Relaxed structures: amorphous In67Sn18Al15 oxide

A learned potential made each cell by melting and quenching, and DFT then relaxed it at 0 K.

A cell of the glass, with its volume free (Al6In26O62Sn7), relaxed in r2SCAN+rVV10:
101
Lattice="10.8777 0 0 0 10.8777 0 0 0 10.8777" pbc="T T T"
O 7.894 1.798 0.055
O 1.971 7.43 0.121
Al 5.274 6.071 0.264
O 6.178 4.445 0.449
In 10.712 3.344 0.456
O 3.549 4.771 0.612
O 6.716 7.091 0.596
Sn 3.354 8.854 0.565
O 9.936 7.338 0.7
O 1.184 1.93 0.803
Al 0.781 0.267 0.917
O 4.349 7.247 1.351
O 8.228 9.426 1.441
In 4.142 2.935 1.454
In 7.356 0.491 1.647
Al 7.277 3.77 1.639
O 9.05 3.936 1.658
O 0.873 4.692 1.842
In 2.355 6.159 1.782
O 5.664 10.138 1.926
O 6.191 2.358 2.215
In 10.033 5.764 2.332
Sn 9.852 8.657 2.333
O 0.207 10.317 2.324
In 6.433 8.127 2.383
O 2.864 9.5 2.37
O 3.15 1.571 2.728
O 8.444 7.069 2.904
O 0.507 7.452 2.911
O 8.747 1.301 2.964
O 7.131 4.415 3.318
In 4.31 10.814 3.299
O 4.123 3.945 3.378
O 2.836 6.687 3.722
In 9.125 3.085 4.027
In 10.286 0.335 4.141
In 2.135 2.788 4.093
O 5.608 6.661 4.097
In 1.898 8.535 4.081
O 0.168 2.257 4.186
Sn 5.892 3.002 4.19
O 9.578 9.254 4.203
O 6.843 8.986 4.257
O 9.746 5.089 4.422
In 7.698 6.044 4.533
O 5.282 1.186 4.845
Sn 4 5.505 4.762
O 3.774 9.472 4.861
Al 8.156 9.492 5.331
O 7.524 2.812 5.376
O 2.237 4.504 5.385
O 1.089 10.104 5.475
In 5.406 8.251 5.641
O 8.742 0.25 5.678
O 5.1 4.056 5.766
O 2.45 1.744 5.964
In 0.389 5.403 5.958
O 1.162 7.451 6.061
In 6.913 1.012 6.386
O 7.165 6.561 6.42
O 4.29 6.513 6.529
O 9.036 8.39 6.451
In 3.213 10.682 6.481
O 6.671 9.743 6.647
O 10.631 3.474 6.822
Sn 10.861 9.03 6.802
In 3.944 2.816 7.018
O 9.643 5.843 7.285
O 4.117 8.977 7.46
In 0.839 1.917 7.595
Al 8.464 7.188 7.619
O 4.714 0.92 7.662
In 2.795 7.416 7.736
In 5.921 5.709 7.93
O 10.405 10.736 7.978
O 7.541 1.664 8.249
O 2.001 0.244 8.252
Sn 9.475 4.136 8.355
O 4.94 3.915 8.491
O 1.714 5.836 8.467
O 1.13 8.634 8.511
In 5.928 9.384 8.608
O 2.477 2.816 8.673
O 6.982 7.51 8.673
O 7.581 4.478 8.755
O 9.547 7.827 8.936
O 10.15 2.345 9.243
Al 0.814 10.216 9.279
Sn 8.889 0.69 9.413
In 3.118 4.656 9.459
O 4.55 6.342 9.494
In 3.551 0.784 9.562
In 6.445 2.882 9.658
O 7.607 10.052 9.685
In 0.29 6.873 9.818
O 10.43 4.89 9.969
O 4.498 9.774 10.097
In 8.197 8.148 10.503
O 10.441 10.703 10.511
O 4.768 1.965 10.638
O 2.006 10.343 10.728

A cell of the glass, with its volume free (Al6In26O62Sn7), relaxed in r2SCAN+rVV10:
101
Lattice="10.9018 0 0 0 10.9018 0 0 0 10.9018" pbc="T T T"
O 7.656 3.381 0.197
O 4.421 8.034 0.217
Al 7.18 10.099 0.183
O 10.17 7.127 0.275
O 7.508 6.507 0.383
O 0.831 10.008 0.389
O 8.954 9.689 0.536
O 6.114 0.642 0.642
Sn 9.674 3.44 0.869
O 3.7 3.002 1.182
In 0.944 6.257 1.207
In 10.153 0.333 1.272
In 4.188 0.904 1.343
In 6.446 4.742 1.305
O 6.709 9.023 1.564
In 8.489 7.957 1.737
O 0.496 4.273 1.767
O 1.437 1.059 2.121
O 9.432 2.001 2.304
O 8.648 4.715 2.31
In 4.999 8.119 2.304
In 1.652 9.73 2.33
O 3.773 9.902 2.31
O 5.084 5.984 2.448
In 2.09 3.052 2.461
O 1.89 7.596 2.557
O 9.997 7.611 3.128
O 10.456 10.31 3.136
O 6.224 3.527 3.153
O 4.191 1.395 3.489
In 8.301 3.018 3.614
O 7.228 7.114 3.616
In 9.001 6.03 4.072
In 0.461 0.931 4.266
O 2.147 4.958 4.278
In 5.88 5.493 4.32
O 1.536 2.607 4.386
In 1.535 7 4.52
O 5.083 8.642 4.477
O 1.87 10.208 4.488
In 3.909 10.425 4.51
Sn 5.459 2.357 4.624
O 7.672 9.793 4.582
In 9.731 9.191 4.727
O 7.376 1.733 5.043
O 9.927 3.036 5.065
Al 0.62 3.986 5.053
O 7.76 4.58 5.144
O 10.758 5.643 5.127
Al 7.007 8.157 5.172
O 4.912 3.945 5.695
O 8.679 7.59 5.719
Al 7.016 0.018 5.768
O 5.25 0.769 5.928
O 0.477 8.277 5.903
O 10.475 0.024 5.994
O 5.965 6.715 5.995
O 2.98 6.895 6.146
In 3.041 4.758 6.215
Sn 4.602 8.087 6.535
Sn 8.591 3.407 6.623
O 3.5 9.735 6.597
O 1.257 3.782 6.703
O 6.4 9.215 6.733
In 10.21 6.819 6.94
In 1.415 9.901 6.946
O 8.026 0.102 7.204
Al 9.697 0.564 7.54
O 9.39 4.941 7.658
O 2.087 0.848 7.773
In 4.096 1.074 7.845
O 9.899 2.315 7.798
O 7.081 2.995 7.824
In 5.743 4.506 8.213
O 3.705 4.979 8.181
O 0.76 5.953 8.233
Sn 0.247 3.979 8.443
Al 6.93 10.023 8.374
O 4.476 7.677 8.54
O 10.725 10.576 8.648
O 7.062 6.088 8.691
O 9.427 7.753 8.662
In 2.539 6.73 8.826
O 5.26 10.599 8.755
O 1.848 8.729 8.916
O 4.829 2.647 9.116
O 7.764 0.207 9.634
O 1.632 3.082 9.552
Sn 8.849 6.151 9.714
O 6.889 8.818 9.727
In 1.237 0.988 9.799
In 3.72 9.48 9.765
In 6.719 1.931 9.906
Sn 5.862 7.116 10.039
In 10.606 8.902 9.956
O 10.022 4.584 10.14
In 3.404 3.99 10.258
O 3.168 0.449 10.439
O 5.274 5.125 10.424
O 10.387 1.823 10.732
O 2.359 5.803 10.692

A cell of the glass, with its volume free (Al6In26O62Sn7), relaxed in r2SCAN+rVV10:
101
Lattice="10.9126 0 0 0 10.9126 0 0 0 10.9126" pbc="T T T"
O 4.064 3.582 0.016
O 9.289 6.398 0.215
In 8.774 2.149 0.295
In 2.446 2.11 0.429
O 4.288 0.958 0.557
In 10.709 4.934 0.603
O 6.763 2.324 0.652
In 1.486 7.661 0.733
O 7.012 4.982 1.07
O 5.428 7.164 1.171
O 3.329 8.786 1.16
O 1.287 3.614 1.349
In 7.539 7.231 1.381
O 9.786 0.746 1.537
In 4.972 4.763 1.551
O 0.513 9.209 1.788
O 9.563 3.555 1.937
O 3.353 5.987 2.017
In 5.677 1.372 2.189
O 0.507 6.288 2.236
O 1.818 1.132 2.261
O 8.822 8.617 2.278
Al 4.132 7.577 2.419
O 6.76 10.507 2.425
In 2.284 10.02 2.568
In 10.896 2.174 2.805
In 7.858 4.216 2.901
O 4.25 2.928 2.989
In 1.898 4.87 3.02
In 8.758 10.525 3.085
O 8.225 6.314 3.327
O 4.189 0.17 3.36
O 7.39 2.244 3.387
In 10.208 7.53 3.419
O 5.905 4.89 3.58
O 2.854 8.264 3.622
O 5.463 7.734 3.683
Sn 2.885 1.685 3.977
O 1.351 3.056 4.1
In 5.738 9.797 4.095
O 9.922 1.108 4.462
O 1.857 10.868 4.637
Sn 6.665 6.378 4.747
O 2.951 5.103 4.783
O 9.999 9.314 4.796
In 4.784 3.855 5.104
O 0.085 6.401 5.106
O 7.53 10.624 5.09
In 7.956 1.78 5.325
In 2.853 8.839 5.574
O 3.708 2.154 5.722
O 8.097 5.065 5.652
O 7.056 8.082 5.742
Sn 0.269 0.078 5.872
O 4.722 9.654 5.945
O 6.445 2.966 6.116
O 5.436 5.575 6.203
Sn 1.679 5.382 6.286
Sn 8.596 9.277 6.293
O 0.036 4.15 6.617
Sn 9.747 5.881 6.662
O 2.897 7.049 6.805
O 1.289 9.456 6.8
Al 5.882 8.83 6.94
O 0.906 1.522 7.101
O 9.538 10.827 7.146
Al 7.436 3.965 7.236
O 8.702 2.488 7.319
O 9.368 7.802 7.406
O 3.112 4.448 7.48
Al 4.368 6.152 7.507
In 2.817 2.159 7.593
O 0.576 6.252 7.834
O 7.156 9.669 7.799
O 5.276 7.618 7.899
O 8.519 5.208 8.078
Al 8.76 1.011 8.324
In 1.47 8.047 8.324
In 10.722 2.99 8.373
O 4.086 1.055 8.817
O 6.52 3.806 8.813
O 7.271 0.954 9.255
O 4.344 5.865 9.285
O 1.712 2.945 9.373
O 3.132 8.659 9.417
In 9.202 7.796 9.536
Al 7.102 10.133 9.532
O 9.975 1.219 9.597
In 2.741 4.74 9.687
In 5.554 2.253 9.836
In 7.726 5.093 10.003
O 7.195 7.223 10.035
In 5.085 7.638 10.034
O 0.249 8.546 9.961
O 9.576 3.779 10.092
O 5.555 9.711 10.175
O 8.668 9.715 10.205
Sn 3.638 10.415 10.215
O 1.355 5.996 10.47
O 1.768 0.204 10.574
In 10.681 10.403 10.907

A cell of the glass, with its volume free (Al6In26O62Sn7), relaxed in r2SCAN+rVV10:
101
Lattice="10.904 0 0 0 10.904 0 0 0 10.904" pbc="T T T"
O 6.557 10.438 0.011
O 5.571 5.47 0.209
In 5.379 1.186 0.308
In 0.53 2.582 0.265
O 6.889 2.575 0.261
In 9.934 8.281 0.365
O 2.699 7.462 0.537
O 7.884 7.631 0.49
Al 4.297 6.636 0.776
O 3.204 5.068 1.011
In 2.291 10.552 1.148
Sn 1.314 6.108 1.296
In 6.317 8.773 1.418
In 8.363 3.265 1.495
O 0.531 4.282 1.51
O 1.938 1.769 1.596
Sn 3.652 3.292 1.922
O 10.503 7.062 1.969
O 4.092 9.863 2.012
O 4.676 1.574 2.199
O 10.018 2.097 2.158
O 4.922 7.224 2.384
O 7.522 1.677 2.838
O 1.454 9.474 2.859
O 7.898 4.68 2.993
O 2.237 6.515 3.044
O 6.53 9.927 3.117
In 0.735 2.884 3.275
O 5.195 4.052 3.266
In 3.227 8.352 3.321
Sn 4.938 0.129 3.539
In 6.15 5.962 3.494
O 7.656 7.406 3.495
In 9.35 6.201 3.56
O 9.491 9.922 3.569
O 2.692 3.37 3.709
Sn 9.101 0.985 3.896
Al 0.159 9.234 3.993
In 6.883 3.024 4.232
O 10.88 4.683 4.328
O 0.141 1.32 4.585
O 10.788 7.52 4.629
O 3.909 9.825 4.715
In 7.636 9.107 4.751
O 5.089 1.559 4.93
In 1.526 6.056 4.878
O 8.852 2.733 5.025
O 7.733 0.253 5.345
In 4.198 3.576 5.273
O 5.398 5.59 5.473
O 2.778 7.656 5.539
O 0.606 9.823 5.633
O 8.566 5.527 5.741
Sn 9.924 4.078 6.036
O 2.81 4.925 6.041
O 6.183 8.314 6.109
Al 0.554 0.675 6.174
O 6.268 3.185 6.276
In 2.731 9.639 6.429
O 8.708 8.538 6.525
In 6.379 1.011 6.742
In 4.505 7.126 6.658
In 10.582 7.919 6.714
O 0.647 3.064 6.849
O 2.176 0.657 6.869
In 6.918 5.067 6.937
O 0.288 5.812 7.139
O 10.355 0.844 7.55
Al 7.339 7.994 7.507
O 4.8 0.22 7.83
Sn 1.916 4.497 7.771
O 9.271 3.689 7.937
O 3.539 3.252 8.019
O 6.083 6.735 8.111
O 3.568 8.526 8.079
O 0.843 8.811 8.141
Al 10.712 2.413 8.447
O 7.439 1.04 8.599
In 3.181 1.29 8.648
O 8.505 6.779 8.63
O 6.959 9.256 8.626
O 3.031 5.844 8.829
O 6.479 4.358 8.857
In 10.028 5.41 9.205
In 0.106 10.537 9.172
O 0.688 3.951 9.326
In 4.988 9.502 9.296
O 1.228 1.437 9.436
In 7.879 2.899 9.4
In 2.072 7.75 9.469
In 4.486 4.385 9.62
Al 7.731 10.49 9.565
O 9.763 2.113 10.017
Sn 7.098 6.262 10.08
O 9.278 9.906 10.099
O 3.691 0.002 10.329
O 0.326 6.726 10.329
O 8.564 4.789 10.656
O 5.206 7.917 10.684
O 4.009 2.764 10.808
O 0.943 9.508 10.826

A cell of the glass, with its volume free (Al5In27O62Sn7), relaxed in r2SCAN+rVV10:
101
Lattice="10.9453 0 0 0 10.9453 0 0 0 10.9453" pbc="T T T"
O 6.273 7 0.109
In 3.986 2.194 0.336
In 0.303 3.478 0.322
O 9.113 7.136 0.332
O 10.685 1.52 0.549
O 7.151 4.44 0.495
Al 10.485 8.503 0.501
O 0.692 9.981 0.763
O 1.45 5.103 0.921
O 3.898 6.298 0.873
In 7.783 0.291 1.032
O 6.881 9.282 1.201
O 5.608 1.068 1.394
O 2.762 1.002 1.628
O 4.623 3.784 1.645
O 0.798 7.65 1.604
In 5.151 7.987 1.681
O 3.5 9.314 1.66
In 8.061 5.767 1.785
O 8.13 2.084 2.043
O 9.824 4.341 1.993
In 0.727 0.744 2.223
In 6.229 2.765 2.543
In 3.296 5.09 2.474
In 0.154 5.908 2.555
In 4.406 0.079 2.823
O 8.852 10.312 2.844
O 6.511 6.79 2.902
O 9.266 6.909 3.106
In 1.844 8.725 3.114
In 7.731 8.609 3.17
O 0.08 2.255 3.501
Sn 9.151 3.024 3.508
O 7.434 4.25 3.476
O 1.573 4.715 3.53
O 5.668 9.36 3.484
O 3.433 7.393 3.667
O 0.66 10.32 3.796
O 5.197 1.678 4.185
O 4.218 4.959 4.414
O 3.215 10.033 4.376
O 0.728 7.213 4.51
O 8.398 1.563 4.742
Al 0.956 3.454 4.679
O 2.254 2.178 4.829
In 6.345 5.523 4.821
In 9.52 10.654 4.807
O 10.169 4.076 5.043
Sn 4.589 8.679 5.075
In 2.474 6.221 5.209
In 9.762 6.825 5.186
O 8.69 8.66 5.197
In 1.908 0.237 5.499
In 3.986 3.111 5.461
In 6.628 1.038 5.68
O 5.962 7.379 5.715
O 5.994 3.722 6.011
O 1.79 4.49 6.019
O 8.157 5.873 5.983
O 5.56 10.125 6.139
O 10.936 0.232 6.229
O 3.309 7.722 6.48
O 8.04 10.64 6.843
In 8.945 4.236 6.948
In 7.306 8.582 6.884
O 3.134 0.229 7.211
O 8.993 2.245 7.36
Al 10.467 1.309 7.497
O 3.543 3.077 7.601
O 6.131 1.51 7.716
O 0.846 2.408 7.714
O 10.537 5.487 7.76
In 5.615 3.656 8.052
In 1.598 4.362 8.058
In 5.043 10.603 8.213
Sn 4.012 7.303 8.337
O 5.585 8.545 8.331
O 8.397 7.677 8.547
Sn 7.93 0.863 8.571
Sn 2.484 1.536 8.601
O 7.588 4.27 8.631
O 5.142 5.719 8.751
O 2.428 6.056 8.811
O 9.883 0.414 8.873
Sn 9.74 6.414 9.37
O 1.355 0.133 9.521
O 6.834 10.463 9.565
O 3.962 0.627 9.802
O 0.245 7.695 9.943
O 3.251 8.354 9.898
O 5.114 3.4 10.047
O 2.12 2.993 10.071
Al 8.126 3.638 10.186
O 9.742 4.457 10.162
In 7.463 8.557 10.242
O 7.989 1.902 10.292
Al 10.711 0.073 10.39
Sn 5.381 5.248 10.743
In 2.017 6.812 10.745
O 9.332 9.845 10.926
In 2.689 10.147 10.856

A cell of the glass, with its volume free (Al6In26O62Sn7), relaxed in r2SCAN+rVV10:
101
Lattice="10.9282 0 0 0 10.9282 0 0 0 10.9282" pbc="T T T"
In 7.96 2.903 0.011
O 6.341 7.018 0.007
In 1.53 1.422 0.148
O 9.802 9.275 0.547
O 6.573 4.34 0.715
O 9.571 5.867 0.712
In 6.025 0.328 0.757
O 8.244 0.984 0.807
Sn 3.197 9.259 0.752
In 4.685 3.363 1.092
In 2.742 5.934 1.106
O 1.225 8.656 1.051
O 0.146 0.611 1.361
O 9.546 3.272 1.503
Al 8.215 9.435 1.538
O 2.953 2.042 1.575
O 1.159 4.609 1.71
In 7.27 6.135 1.69
Al 0.095 9.828 1.888
O 6.785 10.195 2.32
O 3.879 10.255 2.316
Sn 9.495 1.435 2.403
O 5.416 1.786 2.392
O 8.069 7.908 2.391
O 3.777 4.662 2.481
Sn 10.28 5.111 2.488
O 2.73 7.277 2.788
O 9.42 10.229 2.809
Al 3.813 1.018 2.9
O 10.684 7.069 3.212
In 2.093 3.49 3.286
O 8.418 5.147 3.328
O 5.983 6.176 3.36
O 0.996 9.611 3.447
Al 1.306 7.871 3.659
In 5.678 9.488 3.81
O 10.89 1.695 3.857
O 8.268 2.158 3.87
O 2.776 1.745 4.146
In 4.051 6.36 4.1
O 0.201 4.365 4.207
In 8.958 8.204 4.247
O 4.841 0.364 4.508
In 6.383 1.749 4.464
Sn 7.025 5.252 4.826
O 2.94 4.723 5.031
O 4.636 8.27 4.986
In 0.084 10.872 4.953
O 5.8 3.624 5.127
O 7.488 9.706 5.112
In 9.786 2.969 5.195
O 1.672 7.426 5.351
O 7.779 7.004 5.609
O 10.251 9.051 5.664
In 3.342 0.756 5.937
In 1.135 5.235 5.999
O 5.299 5.923 6.006
O 8.305 4.339 6.3
O 1.477 0.024 6.438
O 9.582 1.1 6.384
Sn 4.301 4.294 6.545
Al 0.493 8.052 6.544
O 6.791 1.321 6.618
O 10.58 6.505 6.641
O 0.264 3.434 6.735
In 5.838 7.898 6.667
Sn 8.015 10.603 6.842
O 3.643 2.526 6.982
In 8.718 6.355 7.454
In 7.4 3.013 7.693
O 2.711 5.314 7.695
O 6.516 9.553 7.833
O 3.8 10.924 7.871
O 1.29 8.445 8.107
O 9.242 9.767 8.143
In 10.513 2.163 8.168
O 5.558 3.889 8.211
O 6.914 6.832 8.326
O 4.601 7.813 8.412
In 1.812 10.462 8.444
In 4.393 1.731 8.814
In 2.775 7.178 8.914
O 8.523 1.8 9.054
O 9.797 6.616 9.212
O 0.198 0.654 9.402
In 1.974 4.283 9.408
O 8.135 4.432 9.402
O 2.484 2.321 9.495
O 10.851 3.765 9.632
Sn 6.131 8.571 9.62
In 5.97 5.371 9.704
In 9.186 10.744 9.94
Al 9.712 5.064 10.012
O 1.409 6.172 10.236
O 5.679 1.996 10.438
O 2.385 10.562 10.448
O 3.893 4.716 10.487
In 10.779 7.576 10.746
O 7.475 9.672 10.726
O 4.906 9.834 10.655
O 3.574 7.502 10.922
